Relaxed structures from a DFT study of these cases:
- interstitial C in Co (Fm-3m); ferromagnetic
- a neutral Co vacancy in Co (Fm-3m); ferromagnetic
- C trapped at a vacancy in Co (Fm-3m); ferromagnetic
- C migration by the interstitial mechanism in Co (Fm-3m); ferromagnetic

They can include metastable forms, forms that only their symmetry keeps from distorting, and reference structures, such as a clean host or a free molecule. Many lattices were held, and may come from another functional. Learned potentials proposed many of the starting structures, and made any amorphous part.

A supercell (1 C and 108 Co atoms, net moment 180 μB), relaxed in RPBE:
109
Lattice="0 -10.6606 0 -10.6606 0 0 0 0 -10.6606" pbc="T T T"
C -8.883 -8.885 -8.884
Co -7.008 -8.884 -8.884
Co -3.553 -8.884 -8.884
Co -0.099 -8.884 -8.884
Co -5.32 -7.097 -8.884
Co -1.786 -7.097 -8.884
Co -8.883 -7.009 -8.884
Co -7.096 -5.321 -8.884
Co -3.553 -5.322 -8.884
Co -0.01 -5.321 -8.884
Co -8.883 -3.554 -8.884
Co -5.321 -3.554 -8.884
Co -1.786 -3.554 -8.884
Co -7.096 -1.786 -8.884
Co -3.553 -1.786 -8.884
Co -0.01 -1.787 -8.884
Co -8.883 -0.099 -8.884
Co -5.321 -0.011 -8.884
Co -1.786 -0.011 -8.884
Co -5.32 -8.884 -7.096
Co -1.786 -8.884 -7.097
Co -7.08 -7.08 -7.08
Co -3.553 -7.107 -7.106
Co -0.026 -7.081 -7.08
Co -8.883 -5.321 -7.096
Co -5.325 -5.325 -7.104
Co -1.782 -5.325 -7.104
Co -7.106 -3.554 -7.106
Co -3.553 -3.554 -7.103
Co -0.001 -3.554 -7.106
Co -8.883 -1.786 -7.096
Co -5.325 -1.783 -7.104
Co -1.782 -1.782 -7.104
Co -7.08 -0.027 -7.08
Co -3.553 -0.002 -7.106
Co -0.026 -0.027 -7.08
Co -8.883 -8.884 -7.009
Co -7.096 -8.884 -5.321
Co -3.553 -8.884 -5.321
Co -0.01 -8.884 -5.321
Co -8.883 -7.097 -5.321
Co -5.325 -7.104 -5.325
Co -1.782 -7.104 -5.325
Co -7.103 -5.325 -5.325
Co -3.553 -5.329 -5.329
Co -0.003 -5.325 -5.325
Co -8.883 -3.554 -5.321
Co -5.328 -3.554 -5.329
Co -1.778 -3.554 -5.328
Co -7.103 -1.783 -5.325
Co -3.553 -1.779 -5.329
Co -0.003 -1.783 -5.325
Co -8.883 -0.011 -5.321
Co -5.325 -0.004 -5.325
Co -1.782 -0.004 -5.325
Co -8.883 -8.884 -3.553
Co -5.321 -8.884 -3.553
Co -1.786 -8.884 -3.554
Co -7.106 -7.107 -3.553
Co -3.553 -7.104 -3.553
Co -0.001 -7.106 -3.553
Co -8.884 -5.322 -3.553
Co -5.328 -5.329 -3.553
Co -1.778 -5.329 -3.553
Co -7.103 -3.554 -3.553
Co -3.553 -3.554 -3.553
Co -0.004 -3.554 -3.553
Co -8.883 -1.786 -3.553
Co -5.328 -1.779 -3.553
Co -1.778 -1.779 -3.553
Co -7.106 -0.002 -3.553
Co -3.553 -0.005 -3.553
Co -0.001 -0.001 -3.553
Co -7.096 -8.884 -1.786
Co -3.553 -8.884 -1.786
Co -0.01 -8.884 -1.786
Co -8.883 -7.097 -1.786
Co -5.324 -7.104 -1.782
Co -1.782 -7.104 -1.782
Co -7.103 -5.325 -1.782
Co -3.553 -5.329 -1.779
Co -0.003 -5.325 -1.782
Co -8.883 -3.554 -1.786
Co -5.328 -3.554 -1.778
Co -1.778 -3.554 -1.778
Co -7.103 -1.782 -1.782
Co -3.553 -1.779 -1.778
Co -0.003 -1.782 -1.782
Co -8.883 -0.011 -1.786
Co -5.325 -0.004 -1.782
Co -1.782 -0.004 -1.782
Co -8.883 -8.884 -0.099
Co -5.321 -8.884 -0.011
Co -1.786 -8.884 -0.011
Co -7.08 -7.081 -0.027
Co -3.553 -7.106 -0.001
Co -0.026 -7.081 -0.027
Co -8.883 -5.321 -0.011
Co -5.325 -5.325 -0.004
Co -1.782 -5.325 -0.004
Co -7.106 -3.554 -0.001
Co -3.553 -3.554 -0.005
Co -0.001 -3.554 -0.001
Co -8.883 -1.787 -0.011
Co -5.325 -1.783 -0.004
Co -1.782 -1.782 -0.004
Co -7.08 -0.027 -0.027
Co -3.553 -0.001 -0.001
Co -0.026 -0.027 -0.027

A supercell (1 C and 107 Co atoms, net moment 178.9 μB), relaxed in RPBE:
108
Lattice="0 -10.6606 0 -10.6606 0 0 0 0 -10.6606" pbc="T T T"
Co -8.874 -10.639 -8.874
Co -1.786 -10.639 -8.874
Co -7.105 -8.88 -8.883
Co -3.555 -8.88 -8.883
Co 0 -8.894 -8.898
Co -8.884 -7.105 -8.884
Co -5.33 -7.111 -8.885
Co -1.776 -7.105 -8.884
Co -7.106 -5.336 -8.882
Co -3.554 -5.336 -8.882
Co 0 -5.333 -8.881
Co -8.86 -3.572 -8.86
Co -5.33 -3.552 -8.884
Co -1.801 -3.572 -8.86
Co -7.1 -1.777 -8.876
Co -3.561 -1.777 -8.876
Co -5.33 0 -8.887
Co 0 -1.758 -8.814
Co -7.113 -10.656 -7.113
Co -3.547 -10.656 -7.113
Co 0 -10.651 -7.109
Co -8.883 -8.88 -7.105
Co -5.33 -8.884 -7.111
Co -1.777 -8.88 -7.105
Co -7.107 -7.109 -7.107
Co -3.554 -7.109 -7.107
Co 0 -7.118 -7.116
Co -8.882 -5.336 -7.106
Co -5.33 -5.334 -7.109
Co -1.778 -5.336 -7.106
Co -7.102 -3.557 -7.102
Co -3.558 -3.557 -7.102
Co 0 -3.558 -7.105
Co -8.876 -1.777 -7.1
Co -5.33 -1.774 -7.1
Co -1.784 -1.777 -7.1
Co -5.33 -10.655 -5.33
Co -7.111 -8.884 -5.33
Co -3.55 -8.884 -5.33
Co 0 -8.88 -5.33
Co -8.885 -7.111 -5.33
Co -5.33 -7.112 -5.33
Co -1.775 -7.111 -5.33
Co -7.109 -5.334 -5.33
Co -3.552 -5.334 -5.33
Co 0 -5.338 -5.33
Co -8.884 -3.552 -5.33
Co -5.33 -3.558 -5.33
Co -1.776 -3.552 -5.33
Co -7.101 -1.774 -5.33
Co -3.56 -1.774 -5.33
Co 0 -1.777 -5.33
Co -8.887 0 -5.33
Co -1.774 0 -5.33
Co 0 -10.651 -3.551
Co -8.883 -8.88 -3.555
Co -1.777 -8.88 -3.555
Co -7.106 -7.109 -3.554
Co -3.554 -7.109 -3.554
Co -8.882 -5.336 -3.554
Co -5.33 -5.334 -3.552
Co -1.778 -5.336 -3.554
Co -7.102 -3.557 -3.558
Co -3.558 -3.557 -3.558
Co 0 -3.558 -3.555
Co -8.876 -1.777 -3.561
Co -5.33 -1.774 -3.56
Co -1.784 -1.777 -3.561
Co -7.113 -10.656 -3.547
Co -3.547 -10.656 -3.547
Co -5.33 -8.884 -3.55
Co 0 -7.118 -3.544
Co -8.874 -10.639 -1.786
Co -1.786 -10.639 -1.787
Co -7.105 -8.88 -1.777
Co -3.555 -8.88 -1.777
Co 0 -8.894 -1.763
Co -8.884 -7.105 -1.776
Co -5.33 -7.111 -1.775
Co -1.776 -7.105 -1.776
Co -7.106 -5.336 -1.778
Co -3.554 -5.336 -1.778
Co 0 -5.333 -1.779
Co -8.86 -3.572 -1.801
Co -5.33 -3.552 -1.776
Co -1.801 -3.572 -1.801
Co -7.1 -1.777 -1.784
Co -3.561 -1.777 -1.784
Co 0 -1.758 -1.847
Co -5.33 0 -1.774
Co -7.109 -10.651 0
Co -3.551 -10.651 0
Co -8.898 -8.894 0
Co -5.33 -8.881 0
Co -1.763 -8.894 0
Co -7.117 -7.118 0
Co -3.544 -7.118 0
Co 0 -7.111 0
Co -8.881 -5.333 0
Co -5.33 -5.338 0
Co -1.779 -5.333 0
Co -7.105 -3.558 0
Co -3.556 -3.558 0
Co 0 -3.599 0
Co -8.814 -1.758 0
Co -5.33 -1.777 0
Co -1.847 -1.758 0
C 0 -1.671 0

A supercell (1 C and 107 Co atoms, net moment 178.8 μB), relaxed in RPBE:
108
Lattice="0 -10.6606 0 -10.6606 0 0 0 0 -10.6606" pbc="T T T"
C -8.917 -8.918 -8.918
Co -7.026 -8.889 -8.888
Co -3.552 -8.883 -8.883
Co -0.123 -8.888 -8.887
Co -5.323 -7.103 -8.886
Co -1.789 -7.091 -8.883
Co -8.887 -7.028 -8.888
Co -7.102 -5.324 -8.886
Co -3.553 -5.321 -8.887
Co -0.007 -5.322 -8.889
Co -8.882 -3.553 -8.883
Co -5.32 -3.554 -8.887
Co -1.786 -3.556 -8.883
Co -7.09 -1.79 -8.883
Co -3.555 -1.787 -8.883
Co -0.013 -1.774 -8.899
Co -8.886 -0.125 -8.887
Co -5.321 -0.009 -8.889
Co -1.773 -0.014 -8.899
Co -5.323 -8.887 -7.102
Co -1.789 -8.884 -7.091
Co -7.084 -7.085 -7.084
Co -3.555 -7.107 -7.106
Co -0.026 -7.09 -7.09
Co -8.886 -5.324 -7.102
Co -5.325 -5.327 -7.107
Co -1.781 -5.325 -7.106
Co -7.106 -3.556 -7.106
Co -3.553 -3.554 -7.102
Co -0.001 -3.546 -7.116
Co -8.882 -1.79 -7.091
Co -5.323 -1.782 -7.106
Co -1.782 -1.783 -7.103
Co -7.089 -0.028 -7.09
Co -3.545 -0.002 -7.116
Co -0.027 -0.028 -7.094
Co -8.887 -8.889 -7.027
Co -7.102 -8.887 -5.323
Co -3.553 -8.887 -5.32
Co -0.007 -8.889 -5.321
Co -8.886 -7.103 -5.323
Co -5.325 -7.107 -5.326
Co -1.781 -7.107 -5.324
Co -7.106 -5.327 -5.326
Co -3.549 -5.329 -5.328
Co -0.004 -5.325 -5.325
Co -8.886 -3.554 -5.32
Co -5.328 -3.551 -5.328
Co -1.775 -3.55 -5.327
Co -7.106 -1.782 -5.324
Co -3.549 -1.776 -5.327
Co -0.003 -1.778 -5.325
Co -8.888 -0.009 -5.321
Co -5.324 -0.005 -5.324
Co -1.777 -0.004 -5.325
Co -8.882 -8.883 -3.552
Co -5.32 -8.887 -3.554
Co -1.786 -8.884 -3.555
Co -7.106 -7.107 -3.556
Co -3.553 -7.103 -3.553
Co -8.886 -5.321 -3.554
Co -5.328 -5.329 -3.55
Co -7.102 -3.554 -3.553
Co -3.552 -3.553 -3.553
Co -8.883 -1.787 -3.555
Co -1.777 -1.778 -3.552
Co -0.001 -7.117 -3.545
Co -1.775 -5.328 -3.549
Co -0.004 -3.54 -3.539
Co -5.326 -1.776 -3.549
Co -7.115 -0.002 -3.545
Co -3.538 -0.005 -3.539
Co -0.001 -0.002 -3.542
Co -7.09 -8.884 -1.79
Co -3.555 -8.884 -1.786
Co -0.012 -8.899 -1.773
Co -8.882 -7.091 -1.789
Co -5.324 -7.107 -1.781
Co -1.782 -7.104 -1.782
Co -7.106 -5.325 -1.781
Co -3.549 -5.328 -1.775
Co -0.003 -5.325 -1.777
Co -8.883 -3.556 -1.786
Co -5.326 -3.55 -1.775
Co -1.777 -3.553 -1.777
Co -7.102 -1.783 -1.782
Co -3.551 -1.778 -1.777
Co -0.001 -1.76 -1.759
Co -8.898 -0.014 -1.773
Co -5.324 -0.004 -1.777
Co -1.758 -0.002 -1.759
Co -8.886 -8.888 -0.124
Co -5.321 -8.889 -0.008
Co -1.773 -8.9 -0.013
Co -7.089 -7.09 -0.027
Co -3.545 -7.117 -0.001
Co -0.027 -7.095 -0.027
Co -8.888 -5.322 -0.008
Co -5.324 -5.325 -0.004
Co -1.777 -5.325 -0.003
Co -7.115 -3.546 -0.001
Co -3.538 -3.54 -0.004
Co -0.001 -3.543 -0.001
Co -8.898 -1.774 -0.013
Co -5.324 -1.778 -0.003
Co -1.758 -1.76 -0.001
Co -7.094 -0.028 -0.027
Co -3.542 -0.002 -0.001
